Relaxed structures from a DFT study of PhSH adsorbed on amorphous SiO2 with 2.1 OSiMe3 and 2.1 OH per nm²

They can include metastable forms and reference structures, such as a clean host or a free molecule. Learned potentials proposed many of the starting structures, and made any amorphous part.

A slab (C15H42O60SSi32), relaxed in r2SCAN+rVV10 with the first 34 atoms held:
150
Lattice="12.0481 0 0 -0.1842 12.0409 0 0 0 35" pbc="T T F"
H 6.495 8.504 5
H 1.397 2.37 5.221
H 5.891 4.253 5.189
H 11.44 11.547 5.236
O 0.269 11.591 5.618
O 0.771 2.226 5.933
O 8.161 3.645 6.092
H 10.633 4.226 6.212
Si 6.606 3.958 6.436
Si 6.571 8.685 6.449
Si 0.771 0.764 6.654
O 7.192 10.182 6.744
H 2.94 4.14 6.884
Si 9.444 3.98 7.027
O 5.941 2.668 7.147
O 7.549 7.546 7.092
O 5.076 8.57 7.086
O 2.237 0.405 7.21
O 6.488 5.182 7.481
O 9.145 0.083 7.704
O 11.695 0.874 7.784
O 9.067 5.368 7.81
O 3.884 10.753 7.875
O 9.703 2.679 7.951
Si 7.654 6.183 7.968
Si 7.948 10.878 8
Si 3.326 0.06 8.346
Si 10.2 1.178 8.301
Si 4.285 9.267 8.312
O 8.806 9.659 8.647
O 2.967 8.441 8.835
O 6.863 11.426 9.101
O 5.329 9.28 9.562
O 2.308 11.819 9.685
Si 3.023 4.287 8.325
O 3.052 5.885 8.441
O 4.479 1.158 8.663
Si 5.37 2.511 8.668
O 4.385 3.737 8.995
O 1.807 3.576 9.132
O 7.339 6.426 9.539
Si 2.865 7.011 9.551
O 6.544 2.635 9.8
O 10.345 1.091 9.906
O 1.409 6.761 10.217
Si 9.177 9.486 10.217
O 10.659 10.034 10.453
O 11.761 3.241 10.58
O 4.131 7.028 10.578
Si 1.33 3.295 10.659
O 9.014 7.975 10.723
Si 7.084 11.501 10.707
O 9.071 3.178 10.768
Si 10.471 2.345 10.935
Si 4.968 8.394 10.918
Si 7.63 2.455 10.992
Si 7.685 7.077 10.976
Si 1.986 0.279 11.129
O 7.942 0.873 11.057
O 8.14 10.358 11.108
O 1.99 1.91 11.216
O 0.286 11.839 11.332
O 6.407 7.958 11.504
O 1.764 4.562 11.599
Si 1.182 6.087 11.675
O 5.817 11.362 11.708
Si 11.399 10.608 11.762
O 3.983 9.258 11.862
O 8.033 6.027 12.148
O 11.704 6.056 12.224
O 0.221 9.362 12.3
O 2.683 11.576 12.263
O 10.7 1.82 12.443
O 7.17 2.829 12.509
O 1.904 7.168 12.664
O 10.318 11.219 12.825
Si 3.313 10.246 12.955
Si 1.079 8.428 13.309
Si 5.853 11.361 13.36
Si 10.264 0.664 13.483
H 7.902 10.429 13.512
Si 8.328 6.396 13.72
O 8.699 0.94 13.806
Si 7.374 1.879 13.824
Si 11.435 6.247 13.837
O 6.135 0.843 13.887
O 2.221 9.443 13.865
O 7.028 10.399 13.916
O 4.473 10.772 13.936
O 8.144 7.968 14.012
H 7.299 8.435 13.978
O 9.868 6.094 14.094
O -0.019 7.729 14.287
O 0.195 5.121 14.63
H 7.42 4.559 14.705
O 7.361 5.531 14.685
O 11.111 0.736 14.841
S 4.62 7.408 14.841
H 5.642 6.53 14.893
O 7.37 2.829 15.127
H 10.077 9.75 15.298
H 2.216 3.09 15.404
H 4.375 2.722 15.525
H 0.642 2.32 15.577
H 0.982 10.619 15.646
H 8.771 10.746 15.943
C 1.336 3.018 16.045
H 4.832 4.376 15.954
C 9.806 10.434 16.107
Si 0.542 4.685 16.193
Si 10.981 11.871 16.244
C 4.844 3.338 16.296
C 5.015 8.283 16.323
H 3.119 9.301 16.314
H 2.592 6.062 16.358
H 1.573 0.06 16.509
C 0.679 11.272 16.468
H 5.912 0.338 16.593
Si 6.567 2.736 16.612
H 10.282 3.931 16.599
H 6.983 7.452 16.584
C 4.064 9.173 16.829
C 1.676 5.952 16.944
H 1.653 2.611 17.008
H 1.194 6.932 16.99
C 6.235 8.127 16.982
H 9.822 9.855 17.035
C 10.968 4.614 17.105
H 10.49 5.597 17.133
H 7.568 0.525 17.173
C 6.57 0.97 17.193
H 4.223 3.277 17.193
H 9.713 1.442 17.43
H 7.605 4.846 17.354
H 0.77 10.698 17.394
C 10.666 0.954 17.643
H 11.408 1.736 17.81
C 7.467 3.853 17.788
H 1.96 5.675 17.963
C 4.335 9.895 17.982
H 8.447 3.467 18.07
H 11.085 4.273 18.137
C 6.49 8.849 18.141
H 6.216 0.918 18.227
H 3.591 10.586 18.361
H 10.552 0.391 18.572
H 7.439 8.718 18.648
C 5.545 9.735 18.647
H 6.878 3.968 18.703
H 5.752 10.297 19.55

A slab (C15H42O60SSi32), relaxed in r2SCAN+rVV10 with the first 34 atoms held:
150
Lattice="12.0481 0 0 -0.1842 12.0409 0 0 0 35" pbc="T T F"
H 6.495 8.504 5
H 1.397 2.37 5.221
H 5.891 4.253 5.189
H 11.44 11.547 5.236
O 0.269 11.591 5.618
O 0.771 2.226 5.933
O 8.161 3.645 6.092
H 10.633 4.226 6.212
Si 6.606 3.958 6.436
Si 6.571 8.685 6.449
Si 0.771 0.764 6.654
O 7.192 10.182 6.744
H 2.94 4.14 6.884
Si 9.444 3.98 7.027
O 5.941 2.668 7.147
O 7.549 7.546 7.092
O 5.076 8.57 7.086
O 2.237 0.405 7.21
O 6.488 5.182 7.481
O 9.145 0.083 7.704
O 11.695 0.874 7.784
O 9.067 5.368 7.81
O 3.884 10.753 7.875
O 9.703 2.679 7.951
Si 7.654 6.183 7.968
Si 7.948 10.878 8
Si 3.326 0.06 8.346
Si 10.2 1.178 8.301
Si 4.285 9.267 8.312
O 8.806 9.659 8.647
O 2.967 8.441 8.835
O 6.863 11.426 9.101
O 5.329 9.28 9.562
O 2.308 11.819 9.685
Si 3.014 4.292 8.33
O 3.004 5.889 8.453
O 4.47 1.165 8.66
Si 5.363 2.516 8.664
O 4.388 3.751 8.988
O 1.815 3.576 9.156
O 7.326 6.427 9.534
Si 2.845 7.016 9.569
O 6.539 2.614 9.788
O 10.343 1.096 9.907
Si 9.202 9.483 10.217
O 1.402 6.773 10.274
O 10.672 10.037 10.527
O 11.744 3.262 10.556
O 4.14 7.016 10.562
Si 1.313 3.304 10.676
O 9.008 7.971 10.717
Si 7.096 11.49 10.699
O 9.044 3.176 10.769
Si 10.458 2.364 10.925
Si 4.963 8.388 10.903
Si 7.608 2.442 10.994
Si 7.667 7.085 10.964
Si 2.021 0.275 11.148
O 7.936 0.861 11.08
O 8.172 10.366 11.103
O 1.967 1.909 11.228
O 0.346 11.787 11.427
O 6.411 7.994 11.489
O 1.722 4.568 11.638
Si 1.176 6.109 11.747
O 5.836 11.287 11.688
O 3.965 9.229 11.846
Si 11.388 10.613 11.859
O 7.954 6.045 12.154
O 2.8 11.613 12.254
O 10.711 1.854 12.426
O 11.723 6.091 12.364
O 0.144 9.34 12.447
O 7.095 2.806 12.489
O 1.951 7.197 12.69
Si 3.373 10.252 12.949
O 10.308 11.298 12.895
H 8.009 10.371 13.265
Si 5.953 11.247 13.335
Si 1.14 8.449 13.381
Si 10.278 0.769 13.538
Si 8.27 6.412 13.725
Si 7.309 1.891 13.833
O 9.743 7.103 13.78
O 7.194 10.291 13.779
O 6.203 0.718 13.86
O 8.736 1.126 13.908
H 4.063 2.676 13.943
H 4.576 4.368 13.92
Si 11.235 6.502 13.886
O 2.264 9.502 13.862
O 4.592 10.636 13.929
H 7.099 8.339 13.999
O 7.175 7.436 14.344
H 1.899 0.081 14.441
O 0.169 7.707 14.441
C 4.259 3.549 14.572
O 8.37 5.102 14.628
H 7.736 4.372 14.714
O 11.158 0.917 14.86
O 11.349 5.24 14.86
H 3.31 3.843 15.031
O 6.997 2.853 15.089
H 11.163 9.896 15.064
C 1.77 0.241 15.513
H 2.127 1.252 15.732
H 5.207 7.773 15.669
H 2.941 6.825 15.751
Si 5.536 3.188 15.88
Si 12.033 0.077 16.001
C 11.201 10.376 16.041
H 2.229 11.572 16.039
H 10.167 2.75 16.213
H 4.886 0.834 16.296
H 6.221 5.53 16.324
C 4.462 8.212 16.321
H 6.965 9.134 16.293
C 3.181 7.68 16.375
H 10.184 10.372 16.444
Si 11.167 5.005 16.501
H 1.204 3.701 16.617
H 8.962 3.943 16.702
H 11.818 9.75 16.689
C 5.079 1.714 16.912
C 9.989 3.616 16.852
C 5.872 4.686 16.923
H 9.46 6.725 16.947
H 11.061 7.463 16.947
H 1.53 5.402 16.961
C 0.824 4.588 17.133
C 4.784 9.319 17.108
S 6.391 10.042 17.1
H 1.217 7.818 17.235
C 2.213 8.239 17.201
C 10.5 6.578 17.252
H 4.961 5.003 17.437
H 4.176 1.924 17.493
H 5.879 1.466 17.614
C 11.776 0.82 17.685
H 6.629 4.479 17.683
H 0.079 1.85 17.751
H 10.097 3.293 17.891
C 3.813 9.891 17.931
H 10.727 0.796 17.986
C 2.536 9.348 17.974
H 0.818 4.375 18.205
H 10.517 6.528 18.344
H 0.295 0.229 18.41
H 4.06 10.753 18.541
H 1.79 9.794 18.623

A slab (C15H42O60SSi32), relaxed in r2SCAN+rVV10 with the first 34 atoms held:
150
Lattice="12.0481 0 0 -0.1842 12.0409 0 0 0 35" pbc="T T F"
H 6.495 8.504 5
H 1.397 2.37 5.221
H 5.891 4.253 5.189
H 11.44 11.547 5.236
O 0.269 11.591 5.618
O 0.771 2.226 5.933
O 8.161 3.645 6.092
H 10.633 4.226 6.212
Si 6.606 3.958 6.436
Si 6.571 8.685 6.449
Si 0.771 0.764 6.654
O 7.192 10.182 6.744
H 2.94 4.14 6.884
Si 9.444 3.98 7.027
O 5.941 2.668 7.147
O 7.549 7.546 7.092
O 5.076 8.57 7.086
O 2.237 0.405 7.21
O 6.488 5.182 7.481
O 9.145 0.083 7.704
O 11.695 0.874 7.784
O 9.067 5.368 7.81
O 3.884 10.753 7.875
O 9.703 2.679 7.951
Si 7.654 6.183 7.968
Si 7.948 10.878 8
Si 3.326 0.06 8.346
Si 10.2 1.178 8.301
Si 4.285 9.267 8.312
O 8.806 9.659 8.647
O 2.967 8.441 8.835
O 6.863 11.426 9.101
O 5.329 9.28 9.562
O 2.308 11.819 9.685
Si 3.012 4.294 8.33
O 3.01 5.89 8.461
O 4.469 1.163 8.658
Si 5.361 2.514 8.661
O 4.382 3.746 8.989
O 1.804 3.589 9.151
O 7.31 6.468 9.514
Si 2.853 7.02 9.573
O 6.54 2.613 9.776
O 10.35 1.105 9.905
Si 9.181 9.484 10.223
O 1.411 6.783 10.285
O 10.647 10.053 10.518
O 11.737 3.283 10.562
O 4.139 7.027 10.576
Si 1.306 3.312 10.671
O 9.008 7.973 10.744
Si 7.087 11.505 10.702
O 9.035 3.174 10.762
Si 10.452 2.374 10.926
Si 4.983 8.388 10.916
Si 7.597 2.449 10.994
Si 7.676 7.065 10.962
Si 2.011 0.286 11.139
O 7.944 0.869 11.069
O 8.138 10.353 11.112
O 1.965 1.919 11.219
O 0.331 11.81 11.393
O 6.418 7.948 11.523
O 1.733 4.57 11.639
O 5.824 11.327 11.695
Si 1.196 6.109 11.751
Si 11.384 10.634 11.834
O 4.002 9.242 11.873
O 8.011 5.906 12.011
O 2.775 11.618 12.252
O 10.736 1.842 12.414
O 11.744 6.088 12.377
O 0.17 9.359 12.387
O 7.035 2.82 12.464
O 1.948 7.201 12.712
O 10.323 11.293 12.896
Si 3.381 10.277 12.951
H 7.867 10.244 13.17
Si 1.137 8.48 13.348
Si 5.931 11.339 13.344
Si 10.251 0.768 13.514
Si 8.543 5.723 13.529
O 9.193 4.233 13.576
O 8.714 1.134 13.848
Si 7.316 1.963 13.839
O 7.185 10.427 13.829
O 6.174 0.806 13.87
Si 11.299 6.484 13.907
O 9.718 6.823 13.872
O 2.264 9.515 13.854
O 4.567 10.719 13.942
H 4.139 3.19 14.114
H 4.926 4.768 14.22
H 9.842 4.072 14.269
O 0.12 7.784 14.412
O 7.334 5.949 14.57
H 1.6 11.965 14.62
C 4.485 3.961 14.81
O 11.102 0.937 14.862
O 11.596 5.261 14.914
H 11.025 9.845 15.137
O 7.102 2.852 15.151
H 7.407 6.719 15.174
H 3.606 4.351 15.329
H 5.185 6.872 15.345
H 7.421 9.269 15.474
H 2.737 6.957 15.61
C 1.612 0.104 15.683
H 2.018 1.093 15.911
Si 5.728 3.255 16.007
C 4.739 7.604 16.005
Si 11.84 0.051 16.058
H 4.703 0.985 16.084
C 10.908 10.388 16.074
C 3.359 7.654 16.162
H 2.01 11.407 16.238
H 10.113 2.941 16.273
H 9.836 10.469 16.278
H 1.304 3.399 16.489
H 9.091 4.361 16.514
S 7.324 8.446 16.545
Si 11.477 5.009 16.561
C 5.542 8.511 16.695
C 5.045 1.717 16.818
C 10.023 3.881 16.823
H 6.71 5.338 16.945
H 11.341 9.773 16.867
H 1.853 5.001 16.992
H 10.262 7.119 17.032
C 2.782 8.601 16.998
C 1.048 4.269 17.098
H 1.704 8.65 17.097
H -0.047 7.328 17.248
C 6.218 4.451 17.345
H 5.804 1.24 17.443
C 11.171 6.639 17.406
H 4.199 1.972 17.463
C 4.967 9.453 17.544
C 11.49 0.835 17.71
C 3.586 9.498 17.69
H 11.889 1.847 17.786
H 10.418 0.873 17.915
H 9.918 3.626 17.881
H 5.335 4.778 17.901
H 1.024 3.958 18.145
H 6.898 3.974 18.056
H 5.601 10.148 18.08
H 3.14 10.238 18.344
H 11.957 0.234 18.496
H 11.049 6.498 18.483

A slab (C15H42O60SSi32), relaxed in r2SCAN+rVV10 with the first 34 atoms held:
150
Lattice="12.0481 0 0 -0.1842 12.0409 0 0 0 35" pbc="T T F"
H 6.495 8.504 5
H 1.397 2.37 5.221
H 5.891 4.253 5.189
H 11.44 11.547 5.236
O 0.269 11.591 5.618
O 0.771 2.226 5.933
O 8.161 3.645 6.092
H 10.633 4.226 6.212
Si 6.606 3.958 6.436
Si 6.571 8.685 6.449
Si 0.771 0.764 6.654
O 7.192 10.182 6.744
H 2.94 4.14 6.884
Si 9.444 3.98 7.027
O 5.941 2.668 7.147
O 7.549 7.546 7.092
O 5.076 8.57 7.086
O 2.237 0.405 7.21
O 6.488 5.182 7.481
O 9.145 0.083 7.704
O 11.695 0.874 7.784
O 9.067 5.368 7.81
O 3.884 10.753 7.875
O 9.703 2.679 7.951
Si 7.654 6.183 7.968
Si 7.948 10.878 8
Si 3.326 0.06 8.346
Si 10.2 1.178 8.301
Si 4.285 9.267 8.312
O 8.806 9.659 8.647
O 2.967 8.441 8.835
O 6.863 11.426 9.101
O 5.329 9.28 9.562
O 2.308 11.819 9.685
Si 3.015 4.297 8.332
O 3.019 5.893 8.457
O 4.473 1.162 8.661
Si 5.365 2.514 8.666
O 4.385 3.744 8.991
O 1.806 3.601 9.161
O 7.319 6.441 9.528
Si 2.854 7.019 9.573
O 6.54 2.615 9.797
O 10.347 1.097 9.907
Si 9.209 9.477 10.208
O 1.414 6.778 10.282
O 10.688 10.032 10.46
O 11.744 3.264 10.578
O 4.144 7.025 10.573
Si 1.313 3.32 10.684
O 9.016 7.968 10.718
Si 7.103 11.476 10.701
O 9.048 3.163 10.795
Si 10.465 2.352 10.94
Si 4.966 8.397 10.913
Si 7.61 2.429 11.002
Si 7.671 7.086 10.96
Si 2.025 0.294 11.143
O 7.94 0.849 11.072
O 8.183 10.355 11.102
O 1.981 1.927 11.221
O 0.343 11.813 11.392
O 6.414 7.987 11.503
O 1.72 4.58 11.653
O 5.854 11.263 11.703
Si 1.188 6.125 11.759
O 3.961 9.247 11.848
Si 11.412 10.605 11.787
O 7.982 6.013 12.113
O 0.206 9.337 12.326
O 2.799 11.642 12.257
O 10.729 1.821 12.436
O 11.732 6.132 12.367
O 7.098 2.768 12.505
O 1.959 7.21 12.71
O 10.309 11.241 12.82
Si 3.366 10.278 12.947
Si 1.149 8.488 13.344
H 7.975 10.27 13.322
Si 5.952 11.214 13.351
Si 10.286 0.691 13.497
H 4.341 3.277 13.725
Si 8.333 6.267 13.693
Si 7.336 1.837 13.835
O 9.747 7.062 13.797
O 7.152 10.225 13.827
O 6.215 0.685 13.884
O 8.745 1.04 13.878
H 5.199 4.813 13.851
Si 11.273 6.556 13.895
O 2.234 9.562 13.86
O 4.572 10.647 13.941
H 7.055 8.09 14.129
C 4.647 4.062 14.423
O 7.174 7.166 14.396
O 0.129 7.833 14.412
O 8.567 4.897 14.47
H 7.923 4.209 14.702
O 11.169 0.739 14.831
H 3.738 4.538 14.801
O 11.519 5.334 14.887
O 7.1 2.782 15.123
H 10.518 9.669 15.214
H 5.258 6.921 15.26
S 4.044 7.348 15.648
H 9.014 10.463 15.707
Si 5.662 3.356 15.817
H 4.478 1.18 15.935
H 0.485 2.69 15.852
H 1.212 11.034 15.915
C 10.059 10.294 15.983
H 1.847 3.792 16.074
Si 10.971 11.897 16.25
C 0.875 3.496 16.477
Si 11.76 4.948 16.482
C 4.788 1.947 16.647
H 6.777 5.439 16.568
H 6.706 8.215 16.568
H 9.612 3.73 16.715
C 4.6 8.656 16.687
C 0.698 11.595 16.7
H 1.425 0.491 16.845
H 1.45 6.654 16.943
H 10.057 9.715 16.912
C 6.215 4.632 17.045
C 5.948 8.867 16.984
H 2.588 9.351 16.982
H 9.262 1.117 17.213
H 3.895 2.314 17.162
C 10.115 4.539 17.247
H 9.456 5.41 17.212
C 3.633 9.507 17.224
H 11.886 7.291 17.282
H 5.43 1.469 17.39
C 0.472 6.404 17.36
C 10.271 0.857 17.544
H 1.038 3.105 17.485
H 5.357 5.082 17.549
H 0.769 11.017 17.624
H 10.796 1.786 17.771
H 6.861 4.178 17.802
C 6.314 9.923 17.81
H 7.363 10.08 18.032
C 4.01 10.554 18.052
H 10.228 4.246 18.294
H 0.607 6.183 18.422
C 5.352 10.766 18.352
H 10.181 0.286 18.472
H 3.249 11.211 18.456
H 5.643 11.581 19.003

A slab (C9H36O60Si32), relaxed in r2SCAN+rVV10 with the first 34 atoms held:
137
Lattice="12.0481 0 0 -0.1842 12.0409 0 0 0 31" pbc="T T F"
H 6.495 8.504 5
H 1.397 2.37 5.221
H 5.891 4.253 5.189
H 11.44 11.547 5.236
O 0.269 11.591 5.618
O 0.771 2.226 5.933
O 8.161 3.645 6.092
H 10.633 4.226 6.212
Si 6.606 3.958 6.436
Si 6.571 8.685 6.449
Si 0.771 0.764 6.654
O 7.192 10.182 6.744
H 2.94 4.14 6.884
Si 9.444 3.98 7.027
O 5.941 2.668 7.147
O 7.549 7.546 7.092
O 5.076 8.57 7.086
O 2.237 0.405 7.21
O 6.488 5.182 7.481
O 9.145 0.083 7.704
O 11.695 0.874 7.784
O 9.067 5.368 7.81
O 3.884 10.753 7.875
O 9.703 2.679 7.951
Si 7.654 6.183 7.968
Si 7.948 10.878 8
Si 3.326 0.06 8.346
Si 10.2 1.178 8.301
Si 4.285 9.267 8.312
O 8.806 9.659 8.647
O 2.967 8.441 8.835
O 6.863 11.426 9.101
O 5.329 9.28 9.562
O 2.308 11.819 9.685
Si 3.027 4.286 8.321
O 3.058 5.884 8.427
O 4.475 1.158 8.66
Si 5.365 2.509 8.659
O 4.387 3.736 8.997
O 1.813 3.571 9.125
O 7.347 6.413 9.542
Si 2.861 7.006 9.538
O 6.556 2.62 9.762
O 10.347 1.099 9.909
O 1.391 6.75 10.175
Si 9.175 9.493 10.222
O 10.643 10.062 10.508
O 11.761 3.25 10.556
Si 1.329 3.291 10.649
O 4.127 7.019 10.566
O 9.025 7.974 10.7
Si 7.081 11.506 10.707
O 9.061 3.187 10.756
Si 10.466 2.365 10.926
Si 4.981 8.374 10.909
Si 7.622 2.456 10.965
Si 7.708 7.065 10.976
Si 1.993 0.268 11.139
O 7.947 0.875 11.059
O 8.124 10.352 11.11
O 1.987 1.904 11.212
O 0.295 11.833 11.378
O 6.416 7.933 11.499
O 1.754 4.571 11.583
Si 1.153 6.093 11.64
O 5.813 11.374 11.708
Si 11.36 10.646 11.83
O 4.018 9.224 11.886
O 8.088 6.035 12.153
O 11.689 6.045 12.22
O 2.705 11.55 12.259
O 10.699 1.879 12.445
O 7.091 2.853 12.444
O 0.134 9.394 12.432
O 1.88 7.194 12.603
O 10.28 11.313 12.865
Si 3.333 10.221 12.961
Si 1.064 8.417 13.333
Si 5.862 11.382 13.36
Si 10.231 0.766 13.517
H 7.948 10.546 13.485
H 2.642 3.227 13.682
Si 8.382 6.457 13.72
O 8.669 1.077 13.829
Si 7.3 1.959 13.794
O 6.111 0.865 13.881
Si 11.459 6.173 13.854
O 8.361 8.061 13.898
O 2.244 9.405 13.86
O 7.082 10.46 13.904
O 4.505 10.738 13.94
H 7.543 8.571 13.956
O 9.892 6.021 14.127
O 0.035 7.637 14.325
H 1.398 2.254 14.476
H 3.247 6.052 14.541
C 2.195 2.982 14.647
H 7.158 4.803 14.616
O 0.214 5.011 14.6
O 7.3 5.759 14.687
O 11.061 0.871 14.884
O 7.209 2.988 15.022
H 10.671 9.714 15.043
H 1.458 11.521 15.049
H 2.967 2.501 15.254
Si 1.532 4.508 15.475
C 2.826 5.846 15.527
H 2.425 6.781 15.927
C 10.401 10.274 15.938
H 9.318 10.432 15.904
C 1.109 11.698 16.067
Si 11.309 11.886 16.133
H 3.65 5.54 16.177
H 1.784 0.563 16.43
H 9.88 2.977 16.404
H 7.905 0.445 16.61
Si 7.44 2.887 16.682
H 9.209 4.585 16.678
H 1.449 10.861 16.68
H 10.602 9.626 16.796
H 6.206 0.767 16.948
C 9.149 3.54 16.989
H 6.202 4.976 17.087
C 7.225 1.1 17.161
H 0.082 3.445 17.156
H 5.131 3.572 17.212
C 0.919 4.143 17.193
C 6.128 3.95 17.453
H 0.567 5.052 17.687
C 11.013 0.604 17.763
H 1.703 3.705 17.816
H 9.937 0.756 17.851
H 11.508 1.558 17.944
H 9.439 3.477 18.041
H 7.409 0.948 18.227
H 6.224 3.969 18.541
H 11.131 11.963 18.564

A slab (C15H42O60SSi32), relaxed in r2SCAN+rVV10 with the first 34 atoms held:
150
Lattice="12.0481 0 0 -0.1842 12.0409 0 0 0 35" pbc="T T F"
H 6.495 8.504 5
H 1.397 2.37 5.221
H 5.891 4.253 5.189
H 11.44 11.547 5.236
O 0.269 11.591 5.618
O 0.771 2.226 5.933
O 8.161 3.645 6.092
H 10.633 4.226 6.212
Si 6.606 3.958 6.436
Si 6.571 8.685 6.449
Si 0.771 0.764 6.654
O 7.192 10.182 6.744
H 2.94 4.14 6.884
Si 9.444 3.98 7.027
O 5.941 2.668 7.147
O 7.549 7.546 7.092
O 5.076 8.57 7.086
O 2.237 0.405 7.21
O 6.488 5.182 7.481
O 9.145 0.083 7.704
O 11.695 0.874 7.784
O 9.067 5.368 7.81
O 3.884 10.753 7.875
O 9.703 2.679 7.951
Si 7.654 6.183 7.968
Si 7.948 10.878 8
Si 3.326 0.06 8.346
Si 10.2 1.178 8.301
Si 4.285 9.267 8.312
O 8.806 9.659 8.647
O 2.967 8.441 8.835
O 6.863 11.426 9.101
O 5.329 9.28 9.562
O 2.308 11.819 9.685
Si 3.019 4.286 8.323
O 3.037 5.884 8.431
O 4.473 1.16 8.661
Si 5.363 2.512 8.659
O 4.382 3.739 8.995
O 1.806 3.574 9.131
O 7.349 6.417 9.543
Si 2.852 7.008 9.543
O 6.555 2.628 9.76
O 10.336 1.091 9.909
O 1.386 6.761 10.195
Si 9.191 9.493 10.217
O 10.667 10.044 10.497
O 11.752 3.241 10.56
O 4.124 7.014 10.563
Si 1.319 3.292 10.653
O 9.026 7.977 10.715
Si 7.087 11.487 10.712
O 9.057 3.172 10.778
Si 10.463 2.348 10.939
Si 4.969 8.376 10.902
Si 7.609 2.453 10.973
Si 7.697 7.082 10.972
Si 2.001 0.273 11.14
O 7.915 0.871 11.078
O 8.148 10.351 11.1
O 1.989 1.91 11.214
O 0.309 11.827 11.37
O 6.406 7.945 11.488
O 1.733 4.572 11.594
Si 1.149 6.1 11.659
O 5.826 11.301 11.715
Si 11.372 10.642 11.821
O 3.99 9.22 11.869
O 8.069 6.061 12.163
O 11.686 6.067 12.252
O 2.721 11.568 12.265
O 7.065 2.864 12.446
O 0.154 9.39 12.424
O 10.715 1.853 12.45
O 1.891 7.19 12.625
O 10.293 11.302 12.848
Si 3.344 10.23 12.954
Si 1.085 8.429 13.339
Si 5.906 11.348 13.365
Si 10.213 0.739 13.515
H 7.56 9.778 13.648
H 2.484 3.231 13.704
Si 8.295 6.439 13.739
O 8.677 1.141 13.834
Si 7.277 1.947 13.782
O 6.102 0.843 13.859
Si 11.427 6.233 13.875
O 2.26 9.42 13.867
O 4.531 10.704 13.935
O 7.934 8.005 14.012
O 7.198 10.62 13.969
O 9.849 6.213 14.125
O 0.062 7.666 14.349
H 1.244 2.243 14.489
H 7.218 4.633 14.622
H 7.169 8.103 14.618
C 2.04 2.97 14.667
O 0.079 5.035 14.666
O 7.321 5.598 14.702
H 3.122 6.036 14.659
O 11.032 0.821 14.897
O 7.134 2.955 15.03
H 10.632 9.662 14.967
H 1.411 11.406 15.158
H 2.816 2.481 15.263
Si 1.385 4.48 15.529
C 2.689 5.805 15.635
H 9.233 10.371 15.764
C 10.31 10.199 15.859
H 2.291 6.732 16.056
H 5.295 9.502 16.113
Si 11.213 11.799 16.133
S 5.641 8.211 16.245
C 1.015 11.614 16.154
H 3.506 5.478 16.284
H 1.672 0.491 16.512
H 9.764 2.862 16.484
H 7.744 0.393 16.614
Si 7.322 2.847 16.69
H 9.148 4.497 16.701
H 10.456 9.532 16.714
H 1.326 10.796 16.808
H 6.046 0.757 16.93
H 7.809 6.522 16.918
C 9.038 3.463 17.038
H 6.016 4.918 17.005
C 7.072 1.062 17.159
H 11.986 3.345 17.168
C 0.756 4.065 17.231
H 5.011 3.487 17.256
C 6 3.916 17.439
C 6.987 8.457 17.37
C 7.909 7.42 17.517
H 0.377 4.955 17.739
C 10.85 0.475 17.765
H 9.77 0.623 17.811
H 1.543 3.633 17.854
H 11.337 1.423 17.996
H 6.416 10.431 18.004
H 9.299 3.416 18.098
C 7.131 9.626 18.115
H 7.238 0.906 18.228
C 8.961 7.555 18.412
H 6.13 4.014 18.519
H 9.674 6.745 18.517
H 10.932 11.806 18.555
C 8.196 9.755 18.996
C 9.111 8.721 19.155
H 8.306 10.671 19.564
H 9.938 8.826 19.847
